Relaxed point defects in Si5Ge (Pbam)

Each is one defect in a periodic cell, named by the atoms that it adds and removes. Nearby atoms may have rearranged, and its site needn't be the most stable one. Unless it was free, the lattice is the bulk crystal's, which may come from another functional.

One Ge vacancy (Ge11Si60, charge +2), loosely relaxed in r2SCAN+rVV10:
71
Lattice="0 11.0802 0 0 0 11.5859 11.7452 0 0" pbc="T T T"
Si 1.094 0.449 0
Si 5.429 1.033 0.024
Si 11.304 4.454 -0.001
Si 6.981 5.548 0.007
Si 4.74 6.004 -0.001
Si 0.492 6.63 0.002
Si 6.383 9.978 0.007
Si 8.526 2.268 1.79
Si 9.444 0.135 1.895
Si 4.139 1.387 1.944
Si 2.731 3.243 1.924
Si 9.938 4.155 1.866
Si 1.775 6.884 1.938
Si 9.04 7.846 1.924
Si 7.645 9.7 1.947
Si 2.315 10.928 1.909
Si 3.588 5.388 1.953
Si 8.177 5.692 1.987
Si 3.144 8.773 1.956
Ge 7.181 2.668 3.813
Ge 1.351 2.874 3.847
Si 11.244 4.402 3.833
Si 0.452 6.601 3.849
Si 10.68 10.646 3.839
Si 1.104 0.454 3.852
Si 5.392 1.073 3.884
Si 6.934 5.089 3.882
Si 4.787 5.995 3.873
Ge 10.404 8.203 3.863
Ge 4.521 8.417 3.88
Si 6.341 9.986 3.873
Si 9.479 0.154 5.792
Si 4.08 1.34 5.804
Si 8.622 2.295 5.778
Si 2.718 3.23 5.788
Si 9.971 4.188 5.793
Si 3.58 5.371 5.789
Si 8.167 5.692 5.799
Si 1.751 6.848 5.793
Si 9.017 7.849 5.787
Si 3.111 8.756 5.791
Si 7.656 9.735 5.791
Si 2.272 10.909 5.795
Si 1.099 0.458 7.739
Si 5.399 1.074 7.718
Ge 1.361 2.879 7.727
Si 11.258 4.411 7.741
Si 6.938 5.08 7.711
Si 4.79 5.989 7.707
Si 0.456 6.609 7.741
Ge 10.412 8.215 7.709
Ge 4.526 8.414 7.694
Si 6.345 9.987 7.719
Si 10.677 10.653 7.728
Ge 7.206 2.657 7.777
Si 3.591 5.389 9.628
Si 8.179 5.691 9.608
Si 3.149 8.779 9.623
Si 7.647 9.705 9.646
Si 9.453 0.132 9.689
Si 4.153 1.384 9.67
Si 8.587 2.27 9.742
Si 2.742 3.243 9.658
Si 9.958 4.167 9.705
Si 1.778 6.886 9.651
Si 9.042 7.848 9.651
Si 2.316 10.933 9.672
Ge 1.363 2.875 11.579
Ge 10.415 8.179 11.582
Ge 4.485 8.478 11.581
Si 10.694 10.597 11.584

One Ge vacancy (Ge11Si60, charge -2), loosely relaxed in r2SCAN+rVV10:
71
Lattice="0 11.0802 0 0 0 11.5859 11.7452 0 0" pbc="T T T"
Si 8.629 2.28 1.635
Si 4.251 1.405 1.757
Si 8.158 5.631 1.846
Si 2.385 10.963 1.84
Si 2.773 3.23 1.881
Si 10 4.157 1.93
Si 3.609 5.391 1.893
Si 1.788 6.891 1.927
Si 9.009 7.803 1.893
Si 3.168 8.776 1.901
Si 7.665 9.717 1.906
Si 9.491 0.152 1.952
Ge 7.259 2.649 3.726
Si 1.138 0.439 3.8
Si 5.406 1.103 3.781
Ge 1.39 2.872 3.825
Si 6.98 5.085 3.819
Si 4.807 5.981 3.84
Ge 10.389 8.179 3.84
Si 6.353 10 3.839
Si 11.286 4.419 3.873
Si 0.476 6.607 3.862
Ge 4.524 8.42 3.856
Si 10.709 10.62 3.867
Si 4.093 1.335 5.741
Si 9.483 0.189 5.808
Si 8.557 2.309 5.801
Si 2.727 3.228 5.781
Si 9.973 4.166 5.819
Si 3.596 5.375 5.779
Si 8.168 5.688 5.786
Si 1.753 6.849 5.822
Si 9.033 7.856 5.794
Si 3.12 8.759 5.792
Si 7.666 9.747 5.776
Si 2.259 10.916 5.776
Si 1.047 0.465 7.728
Si 5.426 1.126 7.651
Ge 1.342 2.895 7.723
Si 6.954 5.049 7.707
Si 4.812 5.987 7.704
Ge 10.409 8.296 7.739
Ge 4.543 8.423 7.702
Si 6.354 10.018 7.708
Si 11.166 4.373 7.843
Si 0.415 6.6 7.767
Si 10.556 10.796 7.855
Ge 7.318 2.617 7.972
Si 4.154 1.335 9.613
Si 2.765 3.22 9.63
Si 3.605 5.38 9.641
Si 8.142 5.738 9.626
Si 9.024 7.861 9.635
Si 3.161 8.775 9.636
Si 2.306 10.933 9.634
Si 1.788 6.882 9.653
Si 7.662 9.736 9.651
Si 9.253 0.39 9.841
Si 9.775 4.061 9.8
Si 7.968 2.429 10.783
Si 5.71 1.181 11.39
Ge 1.354 2.893 11.549
Si 6.998 4.893 11.472
Si 1.074 0.452 11.551
Si 11.268 4.476 11.571
Si 4.868 5.935 11.554
Si 0.48 6.642 11.582
Ge 10.402 8.206 11.565
Ge 4.552 8.383 11.566
Si 6.345 9.984 11.558
Si 10.647 10.63 11.576

One Ge vacancy (Ge11Si60, charge -4), loosely relaxed in r2SCAN+rVV10:
71
Lattice="0 11.0802 0 0 0 11.5859 11.7452 0 0" pbc="T T T"
Si 0.465 6.623 0.002
Ge 10.396 8.211 0.005
Si 6.321 10.095 0.002
Si 10.631 10.646 0.002
Si 8.309 2.316 1.403
Si 4.205 1.346 1.813
Si 8.128 5.654 1.84
Si 9.41 0.271 1.908
Si 2.779 3.211 1.909
Si 9.888 4.077 1.877
Si 3.615 5.382 1.896
Si 1.791 6.882 1.928
Si 8.995 7.812 1.922
Si 3.151 8.785 1.906
Si 7.671 9.74 1.906
Si 2.33 10.959 1.91
Ge 7.328 2.606 3.718
Si 1.086 0.444 3.843
Si 5.415 1.117 3.829
Ge 1.364 2.884 3.836
Si 11.229 4.413 3.807
Si 6.977 5.047 3.816
Si 4.815 5.97 3.846
Si 0.453 6.601 3.848
Ge 4.538 8.419 3.846
Si 6.359 10.008 3.849
Si 10.639 10.668 3.829
Ge 10.389 8.214 3.85
Si 9.474 0.178 5.805
Si 4.116 1.341 5.786
Si 8.542 2.306 5.817
Si 2.729 3.227 5.786
Si 9.972 4.16 5.786
Si 3.599 5.379 5.788
Si 8.154 5.672 5.775
Si 1.763 6.867 5.794
Si 9.021 7.837 5.798
Si 3.14 8.767 5.78
Si 7.659 9.741 5.797
Si 2.279 10.928 5.79
Si 1.081 0.452 7.744
Si 5.413 1.122 7.744
Ge 1.362 2.886 7.738
Si 6.976 5.067 7.738
Si 4.811 5.979 7.727
Si 0.45 6.604 7.738
Ge 10.39 8.223 7.749
Ge 4.533 8.424 7.722
Si 6.357 10.013 7.74
Si 11.23 4.418 7.765
Si 10.629 10.684 7.786
Ge 7.31 2.625 7.912
Si 9.391 0.304 9.707
Si 2.777 3.211 9.662
Si 9.88 4.085 9.691
Si 3.613 5.385 9.681
Si 8.131 5.68 9.704
Si 1.787 6.882 9.66
Si 8.998 7.831 9.67
Si 3.145 8.788 9.659
Si 7.67 9.755 9.686
Si 2.326 10.961 9.672
Si 4.2 1.345 9.758
Si 8.266 2.365 10.266
Si 1.065 0.449 11.585
Si 5.802 1.362 11.579
Ge 1.349 2.894 11.579
Si 11.241 4.457 11.576
Si 6.942 4.783 11.557
Si 4.903 5.979 11.579
Ge 4.563 8.43 11.575

One Ge vacancy (Ge11Si60, charge +1, atomic moments summing to 0.4 μB), loosely relaxed in r2SCAN+rVV10:
71
Lattice="0 11.0802 0 0 0 11.5859 11.7452 0 0" pbc="T T T"
Si 5.481 1.028 0.029
Si 11.295 4.458 0.004
Si 6.959 5.243 0.024
Si 4.784 6.007 0.003
Si 0.485 6.638 0.004
Ge 10.401 8.186 0.001
Si 6.373 9.95 0.005
Si 10.687 10.603 -0.001
Si 8.469 2.295 1.699
Si 9.422 0.164 1.884
Si 4.141 1.38 1.929
Si 2.742 3.247 1.926
Si 9.924 4.165 1.875
Si 3.595 5.395 1.937
Si 1.778 6.888 1.936
Si 9.036 7.841 1.936
Si 3.143 8.783 1.94
Si 7.648 9.7 1.941
Si 2.307 10.936 1.91
Si 8.165 5.705 1.961
Si 1.096 0.469 3.846
Ge 7.18 2.677 3.795
Si 11.246 4.409 3.826
Si 0.454 6.612 3.848
Si 10.669 10.67 3.832
Si 5.391 1.078 3.875
Ge 1.361 2.886 3.852
Si 6.948 5.102 3.878
Si 4.791 5.995 3.868
Ge 10.412 8.224 3.859
Ge 4.517 8.42 3.871
Si 6.342 9.988 3.867
Si 9.473 0.162 5.793
Si 4.08 1.34 5.801
Si 8.616 2.304 5.772
Si 2.727 3.235 5.791
Si 9.977 4.192 5.791
Si 3.592 5.374 5.793
Si 8.17 5.7 5.807
Si 1.758 6.85 5.794
Si 9.029 7.858 5.787
Si 3.115 8.76 5.79
Si 7.654 9.736 5.789
Si 2.264 10.912 5.79
Si 1.096 0.462 7.738
Si 5.397 1.075 7.721
Ge 1.369 2.882 7.731
Si 11.265 4.415 7.741
Si 6.951 5.093 7.732
Si 4.793 5.989 7.72
Si 0.463 6.615 7.742
Ge 10.41 8.215 7.724
Ge 4.52 8.415 7.704
Si 6.345 9.985 7.719
Si 10.675 10.655 7.726
Ge 7.199 2.667 7.784
Si 3.147 8.786 9.638
Si 7.647 9.694 9.647
Si 9.446 0.133 9.688
Si 4.163 1.379 9.686
Si 2.751 3.243 9.661
Si 9.959 4.183 9.697
Si 3.599 5.392 9.654
Si 8.161 5.686 9.658
Si 1.782 6.886 9.657
Si 9.033 7.83 9.651
Si 2.314 10.938 9.67
Si 8.591 2.277 9.756
Si 1.087 0.458 11.583
Ge 1.365 2.884 11.583
Ge 4.492 8.449 11.581

One Ge vacancy (Ge11Si60, charge -1, atomic moments summing to 0.4 μB), loosely relaxed in r2SCAN+rVV10:
71
Lattice="0 11.0802 0 0 0 11.5859 11.7452 0 0" pbc="T T T"
Si 6.339 9.949 0.001
Si 10.65 10.635 0.022
Si 4.194 1.379 1.829
Si 8.63 2.248 1.789
Si 8.177 5.607 1.832
Si 2.75 3.224 1.88
Si 10.012 4.138 1.878
Si 3.616 5.368 1.881
Si 1.785 6.86 1.889
Si 9.014 7.789 1.89
Si 3.165 8.748 1.879
Si 7.667 9.698 1.925
Si 2.359 10.929 1.857
Si 9.5 0.115 1.998
Si 1.143 0.433 3.822
Si 5.401 1.092 3.821
Ge 7.223 2.665 3.787
Ge 1.39 2.865 3.825
Si 11.304 4.424 3.815
Si 6.976 5.098 3.801
Si 4.804 5.989 3.823
Si 0.489 6.606 3.832
Ge 10.402 8.171 3.837
Ge 4.52 8.423 3.839
Si 6.352 9.993 3.848
Si 10.723 10.604 3.906
Si 9.992 4.199 5.748
Si 8.186 5.72 5.749
Si 9.477 0.201 5.826
Si 4.123 1.347 5.789
Si 8.588 2.336 5.787
Si 2.751 3.233 5.765
Si 3.597 5.387 5.76
Si 1.769 6.876 5.783
Si 9.044 7.881 5.79
Si 3.133 8.779 5.776
Si 7.664 9.758 5.784
Si 2.273 10.931 5.802
Si 1.036 0.483 7.741
Si 5.494 1.15 7.698
Ge 1.366 2.909 7.698
Si 11.244 4.45 7.722
Si 6.956 5.093 7.657
Si 4.809 6 7.682
Si 0.446 6.668 7.727
Ge 4.541 8.433 7.692
Si 6.359 10.023 7.721
Ge 10.404 8.335 7.753
Ge 7.411 2.699 7.939
Si 10.528 10.853 7.895
Si 4.153 1.341 9.613
Si 2.763 3.223 9.62
Si 9.822 4.085 9.576
Si 3.609 5.373 9.615
Si 8.157 5.731 9.569
Si 1.794 6.879 9.635
Si 9.022 7.874 9.646
Si 3.172 8.766 9.635
Si 2.31 10.927 9.636
Si 7.645 9.748 9.674
Si 9.207 0.435 9.933
Si 7.687 2.343 11.151
Si 7.045 4.865 11.434
Si 5.58 1.104 11.477
Ge 1.352 2.879 11.534
Si 11.231 4.414 11.475
Si 4.875 5.879 11.534
Si 0.462 6.601 11.544
Si 1.082 0.446 11.556
Ge 10.407 8.202 11.565
Ge 4.567 8.342 11.558

One Ge vacancy (Ge11Si60, charge -3, atomic moments summing to 0.4 μB), loosely relaxed in r2SCAN+rVV10:
71
Lattice="0 11.0802 0 0 0 11.5859 11.7452 0 0" pbc="T T T"
Si 8.592 2.287 1.691
Si 4.209 1.375 1.79
Si 8.16 5.643 1.842
Si 9.491 0.161 1.932
Si 2.766 3.224 1.885
Si 9.995 4.158 1.904
Si 3.615 5.383 1.888
Si 1.793 6.884 1.915
Si 9.019 7.811 1.891
Si 3.167 8.774 1.892
Si 7.67 9.724 1.902
Si 2.35 10.951 1.86
Si 1.12 0.434 3.817
Si 5.406 1.103 3.798
Ge 7.267 2.645 3.756
Ge 1.381 2.872 3.827
Si 6.984 5.081 3.814
Si 4.812 5.978 3.835
Ge 10.393 8.186 3.842
Ge 4.532 8.422 3.844
Si 6.362 10 3.841
Si 11.277 4.425 3.855
Si 0.479 6.609 3.852
Si 10.691 10.625 3.865
Si 9.483 0.187 5.809
Si 4.107 1.333 5.76
Si 8.547 2.312 5.812
Si 2.734 3.224 5.778
Si 9.976 4.165 5.806
Si 3.603 5.375 5.776
Si 8.166 5.684 5.781
Si 1.766 6.858 5.807
Si 9.034 7.847 5.795
Si 3.134 8.763 5.782
Si 7.67 9.744 5.782
Si 2.268 10.92 5.783
Si 1.046 0.463 7.726
Si 5.455 1.134 7.67
Ge 1.339 2.896 7.715
Si 6.968 5.034 7.709
Si 4.826 5.98 7.703
Si 0.428 6.597 7.743
Ge 10.415 8.282 7.734
Ge 4.549 8.42 7.701
Si 6.361 10.015 7.719
Si 11.179 4.396 7.827
Si 10.56 10.773 7.858
Ge 7.391 2.593 7.998
Si 4.159 1.335 9.623
Si 2.763 3.217 9.627
Si 3.61 5.378 9.638
Si 8.175 5.705 9.619
Si 1.789 6.879 9.643
Si 9.025 7.852 9.636
Si 3.157 8.775 9.632
Si 7.701 9.769 9.65
Si 2.307 10.939 9.636
Si 9.777 3.971 9.741
Si 9.251 0.485 9.785
Si 7.841 2.461 10.92
Si 5.663 1.192 11.452
Ge 1.349 2.894 11.549
Si 11.248 4.465 11.526
Si 7.004 4.896 11.482
Si 10.621 10.659 11.529
Si 1.064 0.451 11.552
Si 4.876 5.938 11.551
Si 0.475 6.629 11.572
Ge 10.414 8.221 11.56
Ge 4.561 8.391 11.556
Si 6.354 10.001 11.551

One Si vacancy (Ge12Si59, charge +2), relaxed in r2SCAN+rVV10:
71
Lattice="0 11.0802 0 0 0 11.5859 11.7452 0 0" pbc="T T T"
Si 1.083 0.461 0.006
Si 5.402 1.039 0.031
Ge 1.378 2.876 0.003
Si 6.953 5.098 0.001
Si 0.459 6.648 0.025
Ge 10.399 8.248 0.006
Si 9.39 0.239 1.936
Si 4.086 1.334 1.937
Si 2.74 3.231 1.932
Si 10.004 4.294 1.926
Si 3.593 5.37 1.932
Si 8.132 5.716 1.931
Si 1.782 6.87 1.934
Si 9.025 7.887 1.924
Si 3.152 8.761 1.928
Si 7.604 9.769 1.937
Si 2.275 10.905 1.93
Si 5.402 1.049 3.841
Si 0.458 6.653 3.846
Si 1.078 0.459 3.857
Ge 7.214 2.644 3.881
Ge 1.371 2.873 3.856
Si 11.287 4.422 3.873
Si 6.95 5.08 3.856
Si 4.785 5.966 3.862
Ge 10.388 8.242 3.855
Ge 4.523 8.399 3.86
Si 6.332 9.967 3.881
Si 10.644 10.702 3.862
Si 9.46 0.138 5.826
Si 4.117 1.367 5.791
Si 8.647 2.296 5.785
Si 2.732 3.236 5.794
Si 9.99 4.198 5.807
Si 3.586 5.378 5.794
Si 8.173 5.682 5.793
Si 1.766 6.872 5.787
Si 9.012 7.844 5.784
Si 3.135 8.767 5.777
Si 7.641 9.722 5.805
Si 2.299 10.921 5.77
Si 1.113 0.443 7.723
Si 5.403 1.073 7.726
Ge 7.172 2.693 7.722
Ge 1.369 2.863 7.723
Si 11.311 4.441 7.719
Si 6.945 5.115 7.726
Si 4.78 5.995 7.722
Si 0.48 6.62 7.725
Ge 10.401 8.177 7.718
Ge 4.498 8.415 7.721
Si 6.328 9.977 7.727
Si 10.71 10.602 7.714
Si 9.473 0.135 9.628
Si 8.672 2.291 9.627
Si 9.997 4.203 9.634
Si 7.646 9.724 9.644
Si 4.117 1.36 9.663
Si 2.736 3.236 9.652
Si 3.589 5.376 9.652
Si 8.18 5.692 9.658
Si 1.766 6.863 9.665
Si 9.027 7.855 9.655
Si 3.132 8.762 9.668
Si 2.293 10.915 9.671
Ge 7.198 2.663 11.515
Si 11.291 4.416 11.569
Si 4.782 5.967 11.584
Ge 4.525 8.399 11.58
Si 6.342 9.961 11.575
Si 10.652 10.708 11.585

One Si vacancy (Ge12Si59, charge -2), loosely relaxed in r2SCAN+rVV10:
71
Lattice="0 11.0802 0 0 0 11.5859 11.7452 0 0" pbc="T T T"
Ge 1.316 2.858 0.013
Si 4.829 5.955 0.017
Ge 10.404 8.207 0.003
Ge 4.555 8.402 0.004
Si 10.646 10.65 0.019
Si 6.957 4.973 0.069
Si 0.386 6.526 0.064
Si 11.119 4.292 0.174
Ge 7.409 2.492 0.253
Si 9.44 0.583 1.805
Si 4.128 1.344 1.889
Si 2.733 3.221 1.926
Si 3.587 5.378 1.939
Si 1.761 6.867 1.942
Si 9.012 7.873 1.918
Si 3.132 8.772 1.909
Si 7.761 9.883 1.887
Si 2.295 10.932 1.915
Si 8.174 5.686 1.966
Si 9.707 3.807 2.131
Ge 7.453 2.79 3.639
Si 10.604 10.727 3.718
Si 1.058 0.459 3.834
Si 5.535 1.174 3.768
Ge 10.403 8.266 3.836
Ge 4.535 8.457 3.837
Si 6.387 10.038 3.802
Ge 1.339 2.891 3.856
Si 11.214 4.426 3.852
Si 6.948 5.163 3.895
Si 4.785 6.018 3.871
Si 0.428 6.629 3.859
Si 9.478 0.177 5.737
Si 4.157 1.382 5.707
Si 8.606 2.326 5.731
Si 2.31 10.946 5.74
Si 2.739 3.24 5.775
Si 9.982 4.206 5.84
Si 3.581 5.398 5.798
Si 8.165 5.721 5.826
Si 1.755 6.887 5.795
Si 9.034 7.872 5.781
Si 3.14 8.782 5.77
Si 7.651 9.754 5.768
Si 1.102 0.438 7.694
Si 5.394 1.096 7.682
Ge 7.227 2.653 7.703
Ge 1.362 2.875 7.715
Si 4.791 5.981 7.737
Ge 10.392 8.199 7.736
Ge 4.503 8.415 7.726
Si 6.339 9.992 7.711
Si 10.68 10.629 7.677
Si 11.276 4.443 7.777
Si 6.962 5.089 7.756
Si 0.473 6.624 7.753
Si 9.487 0.15 9.625
Si 4.088 1.333 9.628
Si 7.657 9.728 9.642
Si 2.281 10.903 9.638
Si 8.56 2.273 9.689
Si 2.712 3.22 9.664
Si 9.958 4.141 9.712
Si 3.594 5.362 9.678
Si 8.147 5.654 9.725
Si 1.749 6.829 9.719
Si 9.007 7.819 9.67
Si 3.126 8.742 9.681
Si 5.432 1.108 11.531
Si 1.076 0.43 11.569
Si 6.359 10.009 11.584

One Si vacancy (Ge12Si59, charge -4), loosely relaxed in r2SCAN+rVV10:
71
Lattice="0 11.0802 0 0 0 11.5859 11.7452 0 0" pbc="T T T"
Si 1.023 0.458 0.013
Ge 1.319 2.9 -0.001
Si 6.967 5.007 0.024
Si 4.831 5.976 0.006
Si 0.441 6.615 0.01
Ge 10.407 8.259 0.032
Ge 4.54 8.419 0
Si 6.354 10.014 0.034
Si 11.199 4.447 0.088
Si 10.558 10.726 0.137
Ge 7.487 2.553 0.366
Si 4.127 1.331 1.921
Si 2.736 3.215 1.923
Si 9.799 3.833 1.918
Si 3.594 5.376 1.93
Si 8.221 5.645 1.916
Si 1.772 6.878 1.934
Si 9.003 7.839 1.939
Si 3.132 8.781 1.922
Si 7.746 9.828 1.937
Si 2.277 10.944 1.928
Si 9.269 0.626 1.958
Ge 7.538 2.513 3.501
Si 10.57 10.713 3.747
Si 1.032 0.454 3.849
Si 5.489 1.142 3.841
Ge 1.323 2.897 3.849
Si 11.196 4.437 3.757
Si 6.977 4.986 3.808
Si 4.84 5.968 3.848
Ge 10.409 8.249 3.849
Ge 4.542 8.414 3.844
Si 6.353 10.01 3.834
Si 0.438 6.605 3.855
Si 4.114 1.339 5.749
Si 8.552 2.301 5.739
Si 8.15 5.677 5.738
Si 9.478 0.176 5.781
Si 2.731 3.226 5.775
Si 9.969 4.169 5.76
Si 3.6 5.381 5.777
Si 1.774 6.878 5.78
Si 9.021 7.837 5.78
Si 3.141 8.776 5.771
Si 7.659 9.742 5.781
Si 2.272 10.932 5.773
Si 1.075 0.435 7.725
Si 5.391 1.1 7.716
Ge 7.249 2.652 7.738
Ge 1.353 2.879 7.719
Si 11.255 4.445 7.715
Si 6.977 5.089 7.709
Si 4.805 5.983 7.718
Si 0.474 6.62 7.726
Ge 10.384 8.194 7.738
Ge 4.528 8.43 7.714
Si 6.36 10.002 7.727
Si 10.651 10.628 7.735
Si 9.47 0.18 9.683
Si 4.107 1.335 9.678
Si 8.544 2.315 9.746
Si 2.73 3.225 9.661
Si 9.969 4.177 9.673
Si 3.598 5.381 9.662
Si 8.147 5.685 9.678
Si 1.775 6.881 9.671
Si 9.02 7.84 9.688
Si 3.14 8.778 9.652
Si 7.658 9.743 9.676
Si 2.264 10.931 9.673
Si 5.482 1.146 11.583

One Si vacancy (Ge12Si59, charge +1, atomic moments summing to 0.4 μB), loosely relaxed in r2SCAN+rVV10:
71
Lattice="0 11.0802 0 0 0 11.5859 11.7452 0 0" pbc="T T T"
Si 1.085 0.454 -0.001
Si 5.449 1.09 0.036
Ge 1.361 2.874 0
Si 0.448 6.627 0.022
Ge 10.402 8.236 0.007
Ge 4.528 8.417 0
Si 6.353 9.991 0.005
Si 10.66 10.68 0.02
Ge 7.293 2.722 0.094
Si 4.095 1.333 1.927
Si 2.734 3.224 1.928
Si 9.866 4.167 1.879
Si 3.587 5.368 1.924
Si 8.119 5.747 1.921
Si 1.775 6.865 1.93
Si 9.03 7.895 1.933
Si 3.142 8.764 1.926
Si 7.65 9.793 1.941
Si 2.279 10.908 1.925
Si 9.457 0.277 1.976
Si 5.412 1.059 3.835
Ge 7.221 2.675 3.836
Ge 1.349 2.868 3.847
Si 11.23 4.385 3.807
Si 6.944 5.103 3.849
Si 0.443 6.606 3.833
Ge 4.527 8.403 3.849
Si 1.091 0.449 3.862
Si 4.777 5.972 3.856
Ge 10.401 8.213 3.862
Si 6.345 9.974 3.871
Si 10.677 10.649 3.872
Si 9.472 0.134 5.82
Si 4.118 1.368 5.785
Si 8.637 2.291 5.763
Si 2.723 3.234 5.781
Si 9.987 4.189 5.783
Si 3.583 5.376 5.789
Si 8.169 5.679 5.792
Si 1.759 6.862 5.774
Si 9.017 7.838 5.785
Si 3.138 8.759 5.769
Si 7.646 9.721 5.804
Si 2.306 10.916 5.775
Si 1.114 0.444 7.725
Si 5.399 1.077 7.724
Ge 7.183 2.68 7.729
Ge 1.37 2.868 7.72
Si 11.302 4.441 7.706
Si 6.945 5.102 7.723
Si 4.78 5.988 7.719
Si 0.477 6.623 7.72
Ge 10.4 8.187 7.721
Ge 4.501 8.411 7.718
Si 6.331 9.979 7.729
Si 10.702 10.615 7.729
Si 9.991 4.2 9.627
Si 9.474 0.15 9.656
Si 4.131 1.366 9.678
Si 8.646 2.303 9.669
Si 2.735 3.235 9.655
Si 3.584 5.379 9.651
Si 8.176 5.7 9.653
Si 1.761 6.865 9.666
Si 9.025 7.856 9.657
Si 3.136 8.766 9.668
Si 7.648 9.733 9.652
Si 2.307 10.922 9.667
Si 11.255 4.404 11.583
Si 6.939 5.126 11.58
Si 4.777 5.987 11.579

One Si vacancy (Ge12Si59, charge -1, atomic moments summing to 0.4 μB), loosely relaxed in r2SCAN+rVV10:
71
Lattice="0 11.0802 0 0 0 11.5859 11.7452 0 0" pbc="T T T"
Ge 1.314 2.862 0.025
Si 4.83 5.919 0.019
Si 6.981 4.944 0.084
Si 0.394 6.538 0.068
Ge 7.475 2.426 0.216
Si 11.127 4.312 0.169
Si 9.297 0.455 1.753
Si 4.136 1.349 1.894
Si 2.735 3.223 1.931
Si 3.588 5.374 1.946
Si 1.768 6.871 1.945
Si 9.019 7.883 1.911
Si 3.144 8.768 1.911
Si 7.678 9.794 1.88
Si 2.298 10.929 1.915
Si 8.124 5.748 1.977
Si 9.717 4.022 2.154
Ge 7.524 2.79 3.655
Si 10.567 10.763 3.703
Si 1.041 0.473 3.819
Si 5.563 1.175 3.755
Ge 10.394 8.287 3.83
Ge 4.527 8.443 3.848
Si 6.368 10.023 3.817
Ge 1.337 2.903 3.855
Si 11.235 4.466 3.894
Si 6.95 5.162 3.907
Si 4.78 6.004 3.882
Si 0.441 6.664 3.866
Si 9.475 0.176 5.745
Si 4.171 1.394 5.695
Si 2.314 10.955 5.721
Si 8.63 2.333 5.761
Si 2.738 3.241 5.777
Si 3.572 5.399 5.806
Si 8.168 5.726 5.838
Si 1.755 6.897 5.804
Si 9.03 7.877 5.777
Si 3.136 8.789 5.775
Si 7.646 9.756 5.773
Si 9.991 4.221 5.866
Si 1.122 0.435 7.692
Si 5.387 1.094 7.684
Ge 7.207 2.665 7.698
Ge 1.37 2.867 7.718
Si 4.783 5.985 7.742
Ge 10.392 8.182 7.729
Ge 4.495 8.418 7.727
Si 6.331 9.993 7.71
Si 10.707 10.607 7.655
Si 11.297 4.443 7.788
Si 6.954 5.098 7.763
Si 0.477 6.622 7.757
Si 9.496 0.133 9.587
Si 4.101 1.343 9.643
Si 8.594 2.261 9.639
Si 7.656 9.72 9.63
Si 2.708 3.218 9.672
Si 9.971 4.143 9.709
Si 3.589 5.357 9.679
Si 8.153 5.643 9.727
Si 1.747 6.827 9.72
Si 9.005 7.813 9.664
Si 3.12 8.737 9.685
Si 2.289 10.904 9.652
Si 5.45 1.082 11.549
Si 1.069 0.434 11.577
Ge 10.4 8.209 11.581
Ge 4.549 8.37 11.581
Si 6.335 9.972 11.56
Si 10.634 10.651 11.573

One Si vacancy (Ge12Si59, charge -3, atomic moments summing to 0.5 μB), loosely relaxed in r2SCAN+rVV10:
71
Lattice="0 11.0802 0 0 0 11.5859 11.7452 0 0" pbc="T T T"
Ge 1.318 2.875 0.005
Si 6.955 4.996 0.039
Si 4.827 5.972 0.009
Si 0.412 6.563 0.036
Ge 10.408 8.229 0.017
Ge 4.548 8.415 0.001
Si 6.359 10.016 0.014
Si 11.156 4.364 0.129
Si 10.605 10.683 0.08
Ge 7.461 2.536 0.322
Si 9.367 0.592 1.888
Si 4.13 1.339 1.901
Si 2.734 3.218 1.925
Si 3.59 5.378 1.933
Si 8.176 5.679 1.939
Si 1.765 6.871 1.937
Si 9.009 7.857 1.929
Si 3.131 8.776 1.914
Si 7.757 9.854 1.911
Si 2.289 10.937 1.924
Si 9.729 3.834 2.019
Ge 7.498 2.665 3.577
Si 10.592 10.706 3.735
Si 1.047 0.452 3.843
Si 5.514 1.158 3.8
Si 11.2 4.423 3.801
Ge 10.408 8.248 3.845
Ge 4.539 8.439 3.838
Si 6.374 10.025 3.818
Ge 1.33 2.89 3.853
Si 6.956 5.078 3.857
Si 4.809 5.997 3.86
Si 0.432 6.608 3.854
Si 4.138 1.36 5.725
Si 8.58 2.312 5.739
Si 9.481 0.175 5.759
Si 2.735 3.232 5.774
Si 9.977 4.187 5.8
Si 3.59 5.389 5.788
Si 8.157 5.698 5.785
Si 1.763 6.88 5.785
Si 9.026 7.853 5.782
Si 3.14 8.777 5.768
Si 7.656 9.748 5.776
Si 2.295 10.938 5.757
Si 1.09 0.437 7.709
Si 5.391 1.1 7.698
Ge 7.239 2.651 7.723
Ge 1.359 2.877 7.716
Si 11.267 4.445 7.746
Si 6.968 5.088 7.734
Si 4.797 5.981 7.729
Si 0.473 6.623 7.737
Ge 10.388 8.197 7.736
Ge 4.513 8.421 7.719
Si 6.347 9.998 7.718
Si 10.667 10.63 7.707
Si 9.48 0.167 9.658
Si 4.101 1.335 9.656
Si 8.548 2.294 9.72
Si 2.721 3.221 9.663
Si 9.961 4.159 9.689
Si 3.593 5.372 9.67
Si 8.147 5.673 9.699
Si 1.759 6.855 9.694
Si 9.015 7.832 9.677
Si 3.132 8.76 9.667
Si 7.658 9.737 9.657
Si 2.275 10.917 9.655
Si 1.054 0.44 11.584
Si 5.47 1.136 11.558
